Relaxed structures: P-3m1 MgCl2(0001) on P42/mnm GeO2(110)

8 cells of MgCl2(0001) on 5 of GeO2(110), with [1-100] along [1-10]; the film is strained by −0.6% and −0.6% in the plane and +0.4% along its normal. The learned potential PET-MAD placed the film on the substrate, for up to three pairs of terminations. DFT then relaxed up to 6 Å on each side of the interface, with the rest of the substrate held and the rest of the film rigid, and the same atoms of each slab alone.

The interface (64 Cl, 60 Ge, 32 Mg and 120 O atoms), relaxed in r2SCAN+rVV10:
276
Lattice="0 6.2219 0 -14.3764 0 0 0 0 56" pbc="T T F"
O -11.504 0.003 7.478
O -8.629 0.003 7.478
O -5.753 0.003 7.478
O -2.878 0.003 7.478
O -0.003 0.003 7.478
O -12.939 1.957 8.577
O -10.064 1.957 8.577
O -7.189 1.957 8.577
O -4.314 1.957 8.577
O -1.438 1.957 8.577
O -12.941 4.259 8.568
O -10.065 4.259 8.568
O -7.19 4.259 8.568
O -4.315 4.259 8.568
O -1.44 4.259 8.568
Ge -12.941 6.22 8.553
Ge -10.066 6.22 8.553
Ge -7.191 6.22 8.553
Ge -4.315 6.22 8.553
Ge -1.44 6.22 8.553
Ge -11.503 3.109 8.863
Ge -8.627 3.109 8.863
Ge -5.752 3.109 8.863
Ge -2.877 3.109 8.863
Ge -0.002 3.109 8.863
O -11.501 6.217 9.919
O -8.625 6.217 9.919
O -5.75 6.217 9.919
O -2.875 6.217 9.919
O 0 6.217 9.919
O -11.502 3.111 10.66
O -8.626 3.111 10.66
O -5.751 3.111 10.66
O -2.876 3.111 10.66
O -0.001 3.111 10.66
O -12.939 1.223 11.844
O -10.064 1.223 11.844
O -7.189 1.223 11.844
O -4.313 1.223 11.844
O -1.438 1.223 11.844
O -12.939 4.997 11.849
O -10.063 4.997 11.849
O -7.188 4.997 11.849
O -4.313 4.997 11.849
O -1.438 4.997 11.849
Ge -11.501 6.221 11.791
Ge -8.626 6.221 11.791
Ge -5.751 6.221 11.791
Ge -2.876 6.221 11.791
Ge 0 6.221 11.791
Ge -12.939 3.11 11.899
Ge -10.064 3.11 11.899
Ge -7.188 3.11 11.899
Ge -4.313 3.11 11.899
Ge -1.438 3.11 11.899
O -11.501 3.111 13.056
O -8.626 3.111 13.056
O -5.75 3.111 13.056
O -2.875 3.111 13.056
O 0 3.111 13.056
O -11.501 0 13.747
O -8.626 0 13.747
O -5.75 0 13.747
O -2.875 0 13.747
O 0 0 13.747
Ge -12.939 0 14.957
Ge -10.063 0 14.957
Ge -7.188 0 14.957
Ge -4.313 0 14.957
Ge -1.438 0 14.957
O -12.939 1.901 14.957
O -10.063 1.901 14.957
O -7.188 1.901 14.957
O -4.313 1.901 14.957
O -1.438 1.901 14.957
Ge -11.501 3.111 14.957
Ge -8.626 3.111 14.957
Ge -5.75 3.111 14.957
Ge -2.875 3.111 14.957
Ge 0 3.111 14.957
O -12.939 4.321 14.957
O -10.063 4.321 14.957
O -7.188 4.321 14.957
O -4.313 4.321 14.957
O -1.438 4.321 14.957
O -11.501 0 16.167
O -8.626 0 16.167
O -5.75 0 16.167
O -2.875 0 16.167
O 0 0 16.167
O -11.501 3.111 16.858
O -8.626 3.111 16.858
O -5.75 3.111 16.858
O -2.875 3.111 16.858
O 0 3.111 16.858
Ge -11.501 0 18.068
Ge -8.626 0 18.068
Ge -5.75 0 18.068
Ge -2.875 0 18.068
Ge 0 0 18.068
O -12.939 1.21 18.068
O -10.063 1.21 18.068
O -7.188 1.21 18.068
O -4.313 1.21 18.068
O -1.438 1.21 18.068
Ge -12.939 3.111 18.068
Ge -10.063 3.111 18.068
Ge -7.188 3.111 18.068
Ge -4.313 3.111 18.068
Ge -1.438 3.111 18.068
O -12.939 5.012 18.068
O -10.063 5.012 18.068
O -7.188 5.012 18.068
O -4.313 5.012 18.068
O -1.438 5.012 18.068
O -11.501 3.111 19.278
O -8.626 3.111 19.278
O -5.75 3.111 19.278
O -2.875 3.111 19.278
O 0 3.111 19.278
O -11.501 0 19.969
O -8.626 0 19.969
O -5.75 0 19.969
O -2.875 0 19.969
O 0 0 19.969
Ge -12.939 0.001 21.128
Ge -10.064 0.002 21.129
Ge -7.189 0.001 21.13
Ge -4.312 0.002 21.13
Ge -1.437 0 21.13
O -12.941 1.891 21.177
O -10.062 1.89 21.182
O -7.186 1.89 21.18
O -4.313 1.891 21.178
O -1.438 1.889 21.177
Ge -11.5 3.115 21.243
Ge -8.624 3.115 21.242
Ge -5.749 3.116 21.241
Ge -2.876 3.115 21.24
Ge -0.002 3.115 21.242
O -12.941 4.336 21.181
O -10.062 4.337 21.177
O -7.185 4.337 21.183
O -4.313 4.338 21.183
O -1.439 4.336 21.181
O -11.503 0 22.369
O -8.628 0.008 22.367
O -5.752 0.009 22.366
O -2.873 0.006 22.367
O -14.374 6.22 22.369
O -11.5 3.114 23.107
O -8.627 3.11 23.105
O -5.748 3.111 23.104
O -2.876 3.114 23.1
O -0.004 3.117 23.108
Ge -8.629 0.004 24.167
Ge -5.749 0.01 24.168
Ge -2.869 0.004 24.168
Ge -11.504 6.218 24.17
Ge 0.001 6.218 24.17
O -12.94 1.152 24.433
O -10.067 1.154 24.435
O -7.19 1.161 24.444
O -4.308 1.159 24.445
O -1.433 1.158 24.439
O -10.067 5.069 24.441
O -7.19 5.079 24.428
O -4.308 5.076 24.428
O -1.432 5.065 24.441
Ge -12.939 3.106 24.474
Ge -10.062 3.111 24.473
Ge -7.187 3.123 24.469
Ge -4.31 3.12 24.469
Ge -1.443 3.111 24.472
O -12.941 5.063 24.451
O -11.501 3.091 25.538
O -8.623 3.123 25.536
O -5.748 3.143 25.53
O -2.878 3.122 25.541
O -0.004 3.091 25.533
Cl -5.75 1.535 28.127
Cl -12.939 1.571 28.109
Cl -9.354 1.553 28.12
Cl -2.151 1.55 28.122
Cl -11.139 4.738 28.132
Cl -7.543 4.71 28.128
Cl -3.963 4.714 28.128
Cl -0.364 4.736 28.132
Mg -11.145 2.628 29.468
Mg -7.55 2.612 29.472
Mg -3.954 2.614 29.472
Mg -0.359 2.625 29.468
Mg -12.94 5.749 29.533
Mg -9.344 5.736 29.536
Mg -5.753 5.724 29.539
Mg -2.158 5.733 29.537
Cl -11.144 0.571 30.896
Cl -7.552 0.556 30.902
Cl -3.952 0.555 30.898
Cl -0.36 0.569 30.898
Cl -9.344 3.644 30.867
Cl -5.752 3.636 30.871
Cl -2.158 3.642 30.869
Cl -12.941 3.656 30.864
Cl -11.142 2.654 34.015
Cl -7.548 2.654 34.015
Cl -3.954 2.654 34.015
Cl -0.36 2.654 34.015
Cl -12.939 5.765 34.015
Cl -9.345 5.765 34.015
Cl -5.751 5.765 34.015
Cl -2.157 5.765 34.015
Mg -11.142 0.58 35.39
Mg -7.548 0.58 35.39
Mg -3.954 0.58 35.39
Mg -0.36 0.58 35.39
Mg -12.939 3.691 35.39
Mg -9.345 3.691 35.39
Mg -5.751 3.691 35.39
Mg -2.157 3.691 35.39
Cl -12.939 1.617 36.764
Cl -9.345 1.617 36.764
Cl -5.751 1.617 36.764
Cl -2.157 1.617 36.764
Cl -11.142 4.728 36.764
Cl -7.548 4.728 36.764
Cl -3.954 4.728 36.764
Cl -0.36 4.728 36.764
Cl -11.142 2.654 39.886
Cl -7.548 2.654 39.886
Cl -3.954 2.654 39.886
Cl -0.36 2.654 39.886
Cl -12.939 5.765 39.886
Cl -9.345 5.765 39.886
Cl -5.751 5.765 39.886
Cl -2.157 5.765 39.886
Mg -11.142 0.58 41.26
Mg -7.548 0.58 41.26
Mg -3.954 0.58 41.26
Mg -0.36 0.58 41.26
Mg -12.939 3.691 41.26
Mg -9.345 3.691 41.26
Mg -5.751 3.691 41.26
Mg -2.157 3.691 41.26
Cl -12.939 1.617 42.634
Cl -9.345 1.617 42.634
Cl -5.751 1.617 42.634
Cl -2.157 1.617 42.634
Cl -11.142 4.728 42.634
Cl -7.548 4.728 42.634
Cl -3.954 4.728 42.634
Cl -0.36 4.728 42.634
Cl -11.147 2.648 45.73
Cl -7.553 2.648 45.73
Cl -3.958 2.648 45.73
Cl -0.364 2.648 45.73
Cl -12.944 5.759 45.73
Cl -9.35 5.759 45.73
Cl -5.755 5.759 45.73
Cl -2.161 5.759 45.73
Mg -11.148 0.574 47.103
Mg -7.554 0.574 47.103
Mg -3.96 0.574 47.103
Mg -0.366 0.574 47.103
Mg -12.945 3.685 47.103
Mg -9.351 3.685 47.103
Mg -5.757 3.685 47.103
Mg -2.163 3.685 47.103
Cl -12.942 1.611 48.489
Cl -9.348 1.611 48.489
Cl -5.754 1.611 48.489
Cl -2.16 1.611 48.489
Cl -11.145 4.722 48.489
Cl -7.551 4.722 48.489
Cl -3.957 4.722 48.489
Cl -0.363 4.722 48.489

The strained slab of P-3m1 MgCl2(0001) alone (64 Cl and 32 Mg atoms), relaxed in r2SCAN+rVV10:
96
Lattice="0 6.2219 0 -14.3764 0 0 0 0 33.6" pbc="T T F"
Cl -12.939 1.627 6.62
Cl -9.344 1.629 6.617
Cl -5.75 1.63 6.616
Cl -2.158 1.629 6.617
Cl -11.142 4.738 6.618
Cl -7.549 4.741 6.615
Cl -3.955 4.741 6.615
Cl -0.362 4.738 6.617
Mg -11.142 2.666 8
Mg -7.548 2.669 7.998
Mg -3.954 2.67 7.998
Mg -0.36 2.667 8
Mg -12.941 5.775 8.001
Mg -9.346 5.778 8.001
Mg -5.752 5.779 7.998
Mg -2.158 5.779 8.002
Cl -11.144 0.588 9.375
Cl -7.548 0.592 9.374
Cl -3.955 0.592 9.373
Cl -0.359 0.588 9.376
Cl -12.938 3.701 9.376
Cl -9.345 3.703 9.374
Cl -5.75 3.704 9.373
Cl -2.155 3.703 9.374
Cl -11.139 2.673 12.512
Cl -7.545 2.673 12.512
Cl -3.951 2.673 12.512
Cl -0.357 2.673 12.512
Cl -12.936 5.784 12.512
Cl -9.342 5.784 12.512
Cl -5.748 5.784 12.512
Cl -2.154 5.784 12.512
Mg -11.139 0.599 13.886
Mg -7.545 0.599 13.886
Mg -3.951 0.599 13.886
Mg -0.357 0.599 13.886
Mg -12.936 3.71 13.886
Mg -9.342 3.71 13.886
Mg -5.748 3.71 13.886
Mg -2.154 3.71 13.886
Cl -12.936 1.636 15.261
Cl -9.342 1.636 15.261
Cl -5.748 1.636 15.261
Cl -2.154 1.636 15.261
Cl -11.139 4.747 15.261
Cl -7.545 4.747 15.261
Cl -3.951 4.747 15.261
Cl -0.357 4.747 15.261
Cl -11.139 2.673 18.382
Cl -7.545 2.673 18.382
Cl -3.951 2.673 18.382
Cl -0.357 2.673 18.382
Cl -12.936 5.784 18.382
Cl -9.342 5.784 18.382
Cl -5.748 5.784 18.382
Cl -2.154 5.784 18.382
Mg -11.139 0.599 19.757
Mg -7.545 0.599 19.757
Mg -3.951 0.599 19.757
Mg -0.357 0.599 19.757
Mg -12.936 3.71 19.757
Mg -9.342 3.71 19.757
Mg -5.748 3.71 19.757
Mg -2.154 3.71 19.757
Cl -12.936 1.636 21.131
Cl -9.342 1.636 21.131
Cl -5.748 1.636 21.131
Cl -2.154 1.636 21.131
Cl -11.139 4.747 21.131
Cl -7.545 4.747 21.131
Cl -3.951 4.747 21.131
Cl -0.357 4.747 21.131
Cl -11.144 2.667 24.227
Cl -7.55 2.667 24.227
Cl -3.955 2.667 24.227
Cl -0.361 2.667 24.227
Cl -12.941 5.778 24.227
Cl -9.347 5.778 24.227
Cl -5.752 5.778 24.227
Cl -2.158 5.778 24.227
Mg -11.145 0.593 25.599
Mg -7.551 0.593 25.599
Mg -3.957 0.593 25.599
Mg -0.363 0.593 25.599
Mg -12.942 3.704 25.599
Mg -9.348 3.704 25.599
Mg -5.754 3.704 25.599
Mg -2.16 3.704 25.599
Cl -12.939 1.631 26.985
Cl -9.345 1.631 26.985
Cl -5.751 1.631 26.985
Cl -2.157 1.631 26.985
Cl -11.142 4.742 26.985
Cl -7.548 4.742 26.985
Cl -3.954 4.742 26.985
Cl -0.36 4.742 26.985
